Relaxed structures from a DFT study of these cases:
- bis(cyclopentadienyl)ruthenium adsorbed on a full inhibitor layer of 3-hexyne (bound by hexyne → C6H9* + ½ H2; 2.8 per nm²) on bare TiN(100)
- the reaction RuCp2 → C10H9Ru* + H* (by C-H scission, on the surface's metal atoms; RuCp2 = bis(cyclopentadienyl)ruthenium) at a full inhibitor layer of 3-hexyne (bound by hexyne → C6H9* + ½ H2; 2.8 per nm²) on bare TiN(100)
- the reaction RuCp2 → C10H9Ru* + H* (by C-H scission, with the H going to the surface's N; RuCp2 = bis(cyclopentadienyl)ruthenium) at a full inhibitor layer of 3-hexyne (bound by hexyne → C6H9* + ½ H2; 2.8 per nm²) on bare TiN(100)
- bis(cyclopentadienyl)ruthenium adsorbed on a full inhibitor layer of 3-hexyne (bound by hexyne → C6H9* + ½ H2; 2.8 per nm²), less one molecule per cell, on bare TiN(100)
- the reaction RuCp2 → C10H9Ru* + H* (by C-H scission, with the H going to the surface's N; RuCp2 = bis(cyclopentadienyl)ruthenium) at a full inhibitor layer of 3-hexyne (bound by hexyne → C6H9* + ½ H2; 2.8 per nm²), less one molecule per cell, on bare TiN(100)
- the reaction RuCp2 → C10H9Ru* + H* (by C-H scission, on the surface's metal atoms; RuCp2 = bis(cyclopentadienyl)ruthenium) at a full inhibitor layer of 3-hexyne (bound by hexyne → C6H9* + ½ H2; 2.8 per nm²), less one molecule per cell, on bare TiN(100)

They can include metastable forms and reference structures, such as a clean host or a free molecule. Learned potentials proposed many of the starting structures, and made any amorphous part.

A slab (C40H55N80RuTi80), relaxed in r2SCAN+rVV10 with the first 80 atoms held:
256
Lattice="13.3585 0 0 0 13.3585 0 0 0 27.5" pbc="T T F"
N 0 0 6
N 6.679 0 6
Ti 4.676 0.668 6
Ti 11.355 0.668 6
N 2.672 1.336 6
N 9.351 1.336 6
Ti 0.668 2.004 6
Ti 7.347 2.004 6
N 5.343 2.672 6
N 12.023 2.672 6
Ti 3.34 3.34 6
Ti 10.019 3.34 6
N 1.336 4.008 6
N 8.015 4.008 6
Ti 6.011 4.676 6
Ti 12.691 4.676 6
N 4.008 5.343 6
N 10.687 5.343 6
Ti 2.004 6.011 6
Ti 8.683 6.011 6
N 0 6.679 6
N 6.679 6.679 6
Ti 4.676 7.347 6
Ti 11.355 7.347 6
N 2.672 8.015 6
N 9.351 8.015 6
Ti 0.668 8.683 6
Ti 7.347 8.683 6
N 5.343 9.351 6
N 12.023 9.351 6
Ti 3.34 10.019 6
Ti 10.019 10.019 6
N 1.336 10.687 6
N 8.015 10.687 6
Ti 6.011 11.355 6
Ti 12.691 11.355 6
N 4.008 12.023 6
N 10.687 12.023 6
Ti 2.004 12.691 6
Ti 8.683 12.691 6
Ti 0 0 8.112
Ti 6.679 0 8.112
N 4.676 0.668 8.112
N 11.355 0.668 8.112
Ti 2.672 1.336 8.112
Ti 9.351 1.336 8.112
N 0.668 2.004 8.112
N 7.347 2.004 8.112
Ti 5.343 2.672 8.112
Ti 12.023 2.672 8.112
N 3.34 3.34 8.112
N 10.019 3.34 8.112
Ti 1.336 4.008 8.112
Ti 8.015 4.008 8.112
N 6.011 4.676 8.112
N 12.691 4.676 8.112
Ti 4.008 5.343 8.112
Ti 10.687 5.343 8.112
N 2.004 6.011 8.112
N 8.683 6.011 8.112
Ti 0 6.679 8.112
Ti 6.679 6.679 8.112
N 4.676 7.347 8.112
N 11.355 7.347 8.112
Ti 2.672 8.015 8.112
Ti 9.351 8.015 8.112
N 0.668 8.683 8.112
N 7.347 8.683 8.112
Ti 5.343 9.351 8.112
Ti 12.023 9.351 8.112
N 3.34 10.019 8.112
N 10.019 10.019 8.112
Ti 1.336 10.687 8.112
Ti 8.015 10.687 8.112
N 6.011 11.355 8.112
N 12.691 11.355 8.112
Ti 4.008 12.023 8.112
Ti 10.687 12.023 8.112
N 2.004 12.691 8.112
N 8.683 12.691 8.112
N 13.351 0.003 10.241
Ti 4.702 0.658 10.219
Ti 11.333 0.693 10.243
N 2.675 1.334 10.234
Ti 0.648 2.006 10.217
Ti 7.369 1.983 10.226
N 5.351 2.675 10.237
Ti 10.046 3.341 10.243
Ti 3.347 3.361 10.216
N 1.334 4.015 10.237
N 8.016 4.008 10.242
Ti 5.99 4.708 10.219
Ti 12.664 4.667 10.218
N 4.003 5.353 10.248
Ti 2.031 6.028 10.244
Ti 8.691 6.016 10.248
N 0.006 6.681 10.239
Ti 11.35 7.323 10.236
N 9.345 8.014 10.247
Ti 0.689 8.71 10.211
Ti 7.318 8.671 10.243
N 12.017 9.349 10.237
Ti 3.347 9.999 10.246
Ti 9.99 10.023 10.23
N 1.346 10.69 10.242
Ti 6.036 11.347 10.246
Ti 12.711 11.353 10.223
N 4.014 12.016 10.245
N 10.684 12.027 10.244
Ti 1.997 12.664 10.218
Ti 8.658 12.697 10.234
N 6.677 13.356 10.246
N 9.353 1.336 10.256
N 12.026 2.669 10.253
N 10.682 5.34 10.259
N 6.679 6.678 10.261
Ti 4.677 7.355 10.26
N 2.673 8.017 10.261
N 5.341 9.353 10.26
N 8.014 10.678 10.25
Ti 0.002 -0.001 12.23
Ti 2.675 1.337 12.209
Ti 5.344 2.671 12.222
Ti 1.339 4.008 12.221
Ti 8.019 4.018 12.225
Ti 13.35 6.682 12.237
Ti 9.357 7.999 12.249
Ti 12.023 9.359 12.217
Ti 4.011 12.022 12.236
Ti 10.69 12.03 12.231
N 0.693 1.995 12.332
N 7.339 2.033 12.312
N 9.998 3.321 12.336
N 6.021 4.65 12.302
N 12.715 4.696 12.296
N 0.63 8.688 12.271
N 7.357 8.656 12.317
N 3.361 10.028 12.329
N 10.033 10.016 12.34
Ti 8.015 10.674 12.342
N 6.007 11.38 12.322
N 8.693 12.67 12.327
Ti 6.673 0.007 12.393
N 4.663 0.677 12.357
N 11.363 0.663 12.382
Ti 9.329 1.328 12.379
Ti 12.044 2.676 12.372
N 3.332 3.324 12.356
Ti 3.995 5.332 12.385
Ti 10.709 5.317 12.41
N 1.992 6.006 12.356
N 8.684 6.001 12.382
Ti 6.64 6.658 12.387
N 4.66 7.373 12.365
N 11.359 7.352 12.395
Ti 2.643 8.035 12.362
Ti 1.331 10.711 12.394
N 12.682 11.36 12.38
N 2.009 12.707 12.357
Ti 5.346 9.364 12.464
C 4.058 5.221 14.649
C 1.541 10.66 14.628
C 6.663 0.203 14.652
C 12.511 2.858 14.69
C 10.784 4.837 14.735
H 0.923 6.191 14.672
H 13.236 7.646 14.701
C 5.682 9.595 14.687
C 7.826 0.67 14.836
C 9.126 1.088 14.816
C 11.656 3.761 14.801
H 9.748 4.503 14.77
C 5.154 5.823 14.823
C 6.413 6.35 14.804
C 1.983 8.087 14.768
H 8.835 8.258 14.791
C 1.797 9.428 14.812
H 10.179 9.43 14.788
C 6.885 10.028 14.793
C 8.195 10.318 14.823
H 10.18 12.545 14.795
H 2.136 4.316 14.929
H 7.508 4.479 14.901
H 9.305 2.145 15.022
H 6.503 7.414 15.027
H 2.969 7.68 14.981
H 8.494 11.35 14.995
H 1.886 12.711 15.023
H 4.605 0.384 15.092
H 13.147 0.884 15.128
H 1.062 2.057 15.073
C 0.805 7.2 15.083
H 11.183 0.582 15.191
H 8.49 5.937 15.151
H 10.786 6.966 15.248
C 9.181 9.226 15.181
C 10.198 0.145 15.333
H 3.929 2.579 15.252
C 0.028 1.916 15.414
C 7.525 5.481 15.353
H 5.279 12.163 15.401
C 3.045 4.54 15.504
C 1.426 11.848 15.522
C 5.486 13.235 15.506
H 0.362 12.099 15.616
C 11.062 6.002 15.683
H 3.866 9.8 15.771
H 12.119 6.045 15.934
H 4.579 8.222 15.853
C 4.823 9.289 15.883
H 11.47 10.925 16.026
C 3.61 3.236 16.067
H 0.652 7.08 16.162
H 2.729 5.195 16.324
H 9.278 9.105 16.267
H 7.442 5.329 16.435
H 10.072 13.255 16.393
H 10.509 5.89 16.622
H 2.867 2.704 16.667
H 4.483 3.436 16.69
H 3.119 11.52 16.834
C 13.308 2.069 16.931
C 2.039 11.663 16.907
C 5.659 0.243 16.977
C 11.834 10.782 17.032
H 5.865 1.31 17.084
H 0.23 3.083 17.222
C 5.448 9.614 17.231
H 12.289 1.894 17.282
H 11.741 8.559 17.295
H 5.676 10.678 17.319
H 8.073 11.113 17.349
H 0.62 1.367 17.432
H 6.383 9.066 17.366
H 1.611 10.792 17.406
H 6.497 13.055 17.415
H 1.858 12.537 17.537
H 4.76 0.006 17.552
C 11.983 9.529 17.703
H 12.291 12.87 17.699
C 12.271 11.814 17.919
H 4.775 9.345 18.049
C 8.469 11.051 18.352
H 8.389 8.854 18.79
Ru 10.584 10.79 18.813
H 8.906 13.187 18.861
C 12.512 9.788 19.005
C 8.639 9.853 19.112
C 12.692 11.199 19.138
C 8.913 12.147 19.152
H 12.74 9.047 19.755
H 13.085 11.711 20.003
C 9.19 10.209 20.381
C 9.359 11.627 20.406
H 9.431 9.527 21.182
H 9.752 12.205 21.228

A slab (C40H55N80RuTi80), relaxed in r2SCAN+rVV10 with the first 80 atoms held:
256
Lattice="13.3585 0 0 0 13.3585 0 0 0 27.5" pbc="T T F"
N 0 0 6
N 6.679 0 6
Ti 4.676 0.668 6
Ti 11.355 0.668 6
N 2.672 1.336 6
N 9.351 1.336 6
Ti 0.668 2.004 6
Ti 7.347 2.004 6
N 5.343 2.672 6
N 12.023 2.672 6
Ti 3.34 3.34 6
Ti 10.019 3.34 6
N 1.336 4.008 6
N 8.015 4.008 6
Ti 6.011 4.676 6
Ti 12.691 4.676 6
N 4.008 5.343 6
N 10.687 5.343 6
Ti 2.004 6.011 6
Ti 8.683 6.011 6
N 0 6.679 6
N 6.679 6.679 6
Ti 4.676 7.347 6
Ti 11.355 7.347 6
N 2.672 8.015 6
N 9.351 8.015 6
Ti 0.668 8.683 6
Ti 7.347 8.683 6
N 5.343 9.351 6
N 12.023 9.351 6
Ti 3.34 10.019 6
Ti 10.019 10.019 6
N 1.336 10.687 6
N 8.015 10.687 6
Ti 6.011 11.355 6
Ti 12.691 11.355 6
N 4.008 12.023 6
N 10.687 12.023 6
Ti 2.004 12.691 6
Ti 8.683 12.691 6
Ti 0 0 8.112
Ti 6.679 0 8.112
N 4.676 0.668 8.112
N 11.355 0.668 8.112
Ti 2.672 1.336 8.112
Ti 9.351 1.336 8.112
N 0.668 2.004 8.112
N 7.347 2.004 8.112
Ti 5.343 2.672 8.112
Ti 12.023 2.672 8.112
N 3.34 3.34 8.112
N 10.019 3.34 8.112
Ti 1.336 4.008 8.112
Ti 8.015 4.008 8.112
N 6.011 4.676 8.112
N 12.691 4.676 8.112
Ti 4.008 5.343 8.112
Ti 10.687 5.343 8.112
N 2.004 6.011 8.112
N 8.683 6.011 8.112
Ti 0 6.679 8.112
Ti 6.679 6.679 8.112
N 4.676 7.347 8.112
N 11.355 7.347 8.112
Ti 2.672 8.015 8.112
Ti 9.351 8.015 8.112
N 0.668 8.683 8.112
N 7.347 8.683 8.112
Ti 5.343 9.351 8.112
Ti 12.023 9.351 8.112
N 3.34 10.019 8.112
N 10.019 10.019 8.112
Ti 1.336 10.687 8.112
Ti 8.015 10.687 8.112
N 6.011 11.355 8.112
N 12.691 11.355 8.112
Ti 4.008 12.023 8.112
Ti 10.687 12.023 8.112
N 2.004 12.691 8.112
N 8.683 12.691 8.112
N 13.351 0.003 10.24
Ti 4.702 0.658 10.219
Ti 11.333 0.692 10.243
N 2.675 1.334 10.234
Ti 0.648 2.006 10.218
Ti 7.369 1.982 10.227
N 5.351 2.675 10.237
Ti 10.046 3.342 10.243
Ti 3.347 3.361 10.216
N 1.333 4.015 10.237
N 8.016 4.008 10.242
Ti 5.99 4.707 10.22
Ti 12.663 4.668 10.218
N 4.003 5.353 10.248
Ti 2.031 6.027 10.244
Ti 8.692 6.015 10.248
N 0.006 6.681 10.24
Ti 11.35 7.323 10.236
N 9.344 8.014 10.247
Ti 0.689 8.711 10.211
Ti 7.318 8.671 10.242
N 12.016 9.349 10.237
Ti 3.347 9.999 10.246
Ti 9.99 10.023 10.23
N 1.346 10.69 10.242
Ti 6.035 11.347 10.246
Ti 12.712 11.353 10.223
N 4.014 12.017 10.246
N 10.684 12.027 10.244
Ti 1.996 12.664 10.218
Ti 8.657 12.697 10.233
N 6.677 13.355 10.246
N 9.352 1.336 10.256
N 12.026 2.669 10.252
N 10.682 5.34 10.259
N 6.679 6.678 10.261
Ti 4.677 7.355 10.261
N 2.672 8.017 10.261
N 5.34 9.353 10.26
N 8.014 10.678 10.25
Ti 0.002 -0.001 12.23
Ti 2.675 1.338 12.209
Ti 5.344 2.671 12.222
Ti 1.338 4.008 12.221
Ti 8.019 4.018 12.225
Ti 13.35 6.681 12.237
Ti 9.357 7.999 12.25
Ti 12.023 9.358 12.217
Ti 4.01 12.023 12.236
Ti 10.69 12.03 12.231
N 0.692 1.996 12.332
N 7.339 2.032 12.313
N 9.998 3.321 12.334
N 6.02 4.65 12.302
N 12.715 4.695 12.296
N 0.63 8.688 12.273
N 7.357 8.656 12.316
N 3.361 10.028 12.329
N 10.033 10.017 12.339
Ti 8.015 10.674 12.341
N 6.007 11.38 12.323
N 8.693 12.669 12.327
Ti 6.673 0.007 12.396
N 4.662 0.677 12.358
N 11.363 0.663 12.38
Ti 9.328 1.326 12.376
Ti 12.041 2.676 12.368
N 3.332 3.324 12.355
Ti 3.994 5.331 12.386
Ti 10.71 5.32 12.415
N 1.992 6.007 12.355
N 8.685 6.001 12.381
Ti 6.639 6.658 12.386
N 4.66 7.372 12.365
N 11.358 7.352 12.396
Ti 2.642 8.034 12.358
Ti 1.331 10.711 12.398
N 12.682 11.36 12.379
N 2.009 12.707 12.357
Ti 5.346 9.363 12.464
C 4.06 5.223 14.647
H 0.881 6.205 14.642
C 1.54 10.656 14.627
C 6.676 0.2 14.652
C 12.512 2.846 14.7
C 10.786 4.829 14.725
H 13.218 7.674 14.749
C 5.683 9.591 14.685
C 7.84 0.666 14.838
C 9.14 1.079 14.822
C 11.658 3.749 14.799
H 9.752 4.489 14.755
C 5.159 5.822 14.827
C 6.419 6.343 14.811
C 1.971 8.083 14.783
H 8.823 8.243 14.779
C 1.793 9.423 14.819
H 10.176 9.406 14.772
C 6.886 10.023 14.795
C 8.198 10.306 14.824
H 10.172 12.526 14.799
H 7.508 4.468 14.884
H 9.327 2.136 15.022
H 2.115 4.375 14.951
H 6.514 7.406 15.039
H 2.956 7.667 14.985
H 8.501 11.336 15.004
H 1.885 12.706 15.034
H 4.627 0.4 15.128
H 13.164 0.868 15.084
H 1.068 2.054 15.07
H 8.496 5.921 15.147
C 0.787 7.202 15.091
H 11.198 0.553 15.172
H 3.824 2.555 15.152
C 9.179 9.207 15.171
C 10.21 0.129 15.33
C 7.53 5.466 15.347
H 10.761 6.946 15.279
C 0.033 1.893 15.4
H 5.285 12.166 15.399
C 3.048 4.545 15.507
C 1.431 11.839 15.531
C 5.508 13.233 15.519
H 0.367 12.087 15.636
C 11.054 5.979 15.694
H 4.576 8.211 15.837
H 3.863 9.789 15.764
H 12.113 6.033 15.937
C 4.82 9.278 15.876
C 3.582 3.2 16.002
H 11.469 10.902 16.019
H 0.661 7.039 16.168
H 9.283 9.081 16.255
H 2.78 5.177 16.361
H 7.45 5.302 16.428
H 10.095 13.248 16.395
H 2.848 2.686 16.627
H 4.495 3.34 16.582
H 10.511 5.842 16.636
H 3.137 11.513 16.826
C 13.303 2 16.92
C 2.056 11.645 16.909
C 5.709 0.212 16.993
C 11.843 10.719 17.014
H 5.931 1.274 17.115
H 0.217 3.006 17.245
H 11.766 8.487 17.185
C 5.44 9.594 17.228
H 12.284 1.806 17.259
H 5.674 10.657 17.321
H 0.618 1.286 17.402
H 6.372 9.041 17.366
H 1.641 10.765 17.402
H 8.09 11.063 17.391
H 6.548 13.006 17.406
C 12.006 9.441 17.63
H 1.872 12.511 17.55
H 4.818 13.334 17.579
H 12.298 12.781 17.763
C 12.283 11.716 17.94
H 4.762 9.326 18.042
C 8.496 10.936 18.383
H 8.413 8.716 18.682
Ru 10.613 10.645 18.808
C 12.548 9.648 18.937
H 8.942 13.035 19.025
C 8.67 9.692 19.065
C 12.722 11.053 19.127
C 8.949 11.978 19.248
H 12.789 8.877 19.652
H 13.122 11.53 20.009
C 9.232 9.965 20.349
C 9.405 11.379 20.462
H 9.476 9.234 21.104
H 9.805 11.902 21.317

A slab (C30H45N80Ti80), relaxed in r2SCAN+rVV10 with the first 80 atoms held:
235
Lattice="13.3585 0 0 0 13.3585 0 0 0 25" pbc="T T F"
N 0 0 6
N 6.679 0 6
Ti 4.676 0.668 6
Ti 11.355 0.668 6
N 2.672 1.336 6
N 9.351 1.336 6
Ti 0.668 2.004 6
Ti 7.347 2.004 6
N 5.343 2.672 6
N 12.023 2.672 6
Ti 3.34 3.34 6
Ti 10.019 3.34 6
N 1.336 4.008 6
N 8.015 4.008 6
Ti 6.011 4.676 6
Ti 12.691 4.676 6
N 4.008 5.343 6
N 10.687 5.343 6
Ti 2.004 6.011 6
Ti 8.683 6.011 6
N 0 6.679 6
N 6.679 6.679 6
Ti 4.676 7.347 6
Ti 11.355 7.347 6
N 2.672 8.015 6
N 9.351 8.015 6
Ti 0.668 8.683 6
Ti 7.347 8.683 6
N 5.343 9.351 6
N 12.023 9.351 6
Ti 3.34 10.019 6
Ti 10.019 10.019 6
N 1.336 10.687 6
N 8.015 10.687 6
Ti 6.011 11.355 6
Ti 12.691 11.355 6
N 4.008 12.023 6
N 10.687 12.023 6
Ti 2.004 12.691 6
Ti 8.683 12.691 6
Ti 0 0 8.112
Ti 6.679 0 8.112
N 4.676 0.668 8.112
N 11.355 0.668 8.112
Ti 2.672 1.336 8.112
Ti 9.351 1.336 8.112
N 0.668 2.004 8.112
N 7.347 2.004 8.112
Ti 5.343 2.672 8.112
Ti 12.023 2.672 8.112
N 3.34 3.34 8.112
N 10.019 3.34 8.112
Ti 1.336 4.008 8.112
Ti 8.015 4.008 8.112
N 6.011 4.676 8.112
N 12.691 4.676 8.112
Ti 4.008 5.343 8.112
Ti 10.687 5.343 8.112
N 2.004 6.011 8.112
N 8.683 6.011 8.112
Ti 0 6.679 8.112
Ti 6.679 6.679 8.112
N 4.676 7.347 8.112
N 11.355 7.347 8.112
Ti 2.672 8.015 8.112
Ti 9.351 8.015 8.112
N 0.668 8.683 8.112
N 7.347 8.683 8.112
Ti 5.343 9.351 8.112
Ti 12.023 9.351 8.112
N 3.34 10.019 8.112
N 10.019 10.019 8.112
Ti 1.336 10.687 8.112
Ti 8.015 10.687 8.112
N 6.011 11.355 8.112
N 12.691 11.355 8.112
Ti 4.008 12.023 8.112
Ti 10.687 12.023 8.112
N 2.004 12.691 8.112
N 8.683 12.691 8.112
N 13.349 0.002 10.243
Ti 4.697 0.658 10.213
Ti 11.334 0.697 10.243
N 2.67 1.333 10.235
Ti 0.643 2.007 10.222
Ti 7.368 1.986 10.216
N 5.35 2.676 10.234
N 12.022 2.667 10.246
Ti 10.046 3.338 10.241
Ti 3.342 3.36 10.213
N 1.334 4.016 10.241
N 8.018 4.009 10.244
Ti 5.996 4.711 10.221
Ti 12.667 4.657 10.218
Ti 8.685 6.014 10.246
N 0.01 6.68 10.24
Ti 11.355 7.327 10.226
N 9.345 8.013 10.244
Ti 0.695 8.71 10.218
Ti 7.317 8.674 10.244
N 12.02 9.348 10.236
Ti 3.35 9.993 10.25
Ti 9.992 10.022 10.222
N 1.346 10.687 10.245
N 8.015 10.68 10.243
Ti 6.034 11.343 10.242
Ti 12.711 11.352 10.218
N 4.011 12.015 10.244
N 10.685 12.028 10.243
Ti 1.991 12.66 10.224
Ti 8.658 12.699 10.233
N 6.675 13.355 10.24
N 9.349 1.338 10.258
N 10.683 5.342 10.253
N 4.007 5.352 10.261
Ti 2.036 6.031 10.254
N 6.68 6.681 10.262
Ti 4.682 7.355 10.267
N 2.678 8.015 10.264
N 5.343 9.353 10.268
Ti 0.003 0.003 12.236
Ti 2.673 1.337 12.209
Ti 5.344 2.669 12.212
Ti 1.333 4.008 12.227
Ti 8.025 4.016 12.234
Ti 0.002 6.686 12.229
Ti 9.355 8.001 12.237
Ti 12.019 9.352 12.218
Ti 3.999 12.022 12.233
Ti 10.693 12.027 12.223
N 4.655 0.679 12.341
N 7.328 2.028 12.285
N 3.332 3.318 12.333
N 10.001 3.335 12.328
N 6.032 4.649 12.293
N 12.717 4.693 12.295
N 0.639 8.677 12.311
N 7.365 8.66 12.335
N 3.371 10.035 12.328
N 10.036 10.012 12.334
Ti 8.034 10.686 12.334
N 6.008 11.381 12.315
N 8.693 12.676 12.338
Ti 6.659 0 12.373
N 11.35 0.656 12.391
Ti 9.311 1.317 12.384
N 0.68 2 12.364
Ti 12.02 2.666 12.394
Ti 4.011 5.316 12.388
Ti 10.713 5.332 12.362
N 1.998 6.005 12.395
N 8.686 6.003 12.39
Ti 6.656 6.658 12.416
N 4.669 7.372 12.359
N 11.36 7.356 12.355
Ti 2.66 8.043 12.383
Ti 1.31 10.694 12.398
N 12.676 11.359 12.365
N 2.006 12.703 12.368
Ti 5.378 9.39 12.482
C 6.524 0.152 14.633
C 12.08 2.85 14.639
C 1.411 10.664 14.64
H 9.291 3.508 14.72
C 4.222 4.885 14.698
H 12.923 6.356 14.745
C 6.281 6.518 14.729
H 3.588 8.235 14.685
C 7.676 0.631 14.819
C 8.813 1.393 14.789
H 7.549 3.122 14.844
C 11.579 4 14.833
C 11.067 5.26 14.823
C 5.166 5.699 14.811
H 6.04 7.581 14.787
C 2.503 8.289 14.777
H 9.286 8.572 14.845
C 1.976 9.539 14.799
C 5.816 9.709 14.753
C 7.033 10.131 14.786
C 8.316 10.513 14.821
H 4.438 0.193 14.906
H 8.52 11.582 14.898
H 11.502 7.377 15.008
H 10.399 9.942 14.975
H 3.428 2.976 15.063
H 10.014 5.363 15.082
H 1.773 6.263 15.091
H 1.688 12.714 15.062
H 12.084 0.817 15.215
H 9.742 0.95 15.15
C 8.558 2.842 15.17
H 2.247 4.246 15.165
C 11.95 6.412 15.246
H 0.275 1.602 15.324
H 8.336 6.782 15.327
C 9.414 9.576 15.27
C 3.285 4.002 15.429
H 0.095 12.113 15.431
C 5.322 13.173 15.439
C 12.564 1.755 15.526
H 7.769 5.123 15.484
C 1.161 11.856 15.5
H 5.208 12.086 15.461
C 7.478 6.165 15.597
C 1.886 7.204 15.63
H 0.912 7.517 16
H 4.167 10.205 16.027
C 5.08 9.603 16.082
H 4.725 8.576 16.213
H 8.589 3.007 16.254
H 12.168 6.391 16.32
H 9.408 9.451 16.358
H 2.521 7.007 16.5
H 7.274 6.336 16.661
H 5.414 1.477 16.822
C 5.348 0.387 16.853
C 3.457 4.036 16.945
C 12.336 1.994 17.014
H 2.635 11.502 17.048
C 1.563 11.69 16.962
H 11.271 2.12 17.221
H 4.484 3.786 17.215
H 6.285 11.006 17.231
H 12.847 2.902 17.339
H 3.24 5.029 17.339
C 5.901 9.987 17.308
H 6.214 0.018 17.405
H 4.446 0.114 17.406
H 2.789 3.318 17.427
H 6.762 9.323 17.417
H 1.041 10.843 17.413
H 1.327 12.587 17.54
H 12.705 1.158 17.612
H 5.298 9.915 18.216
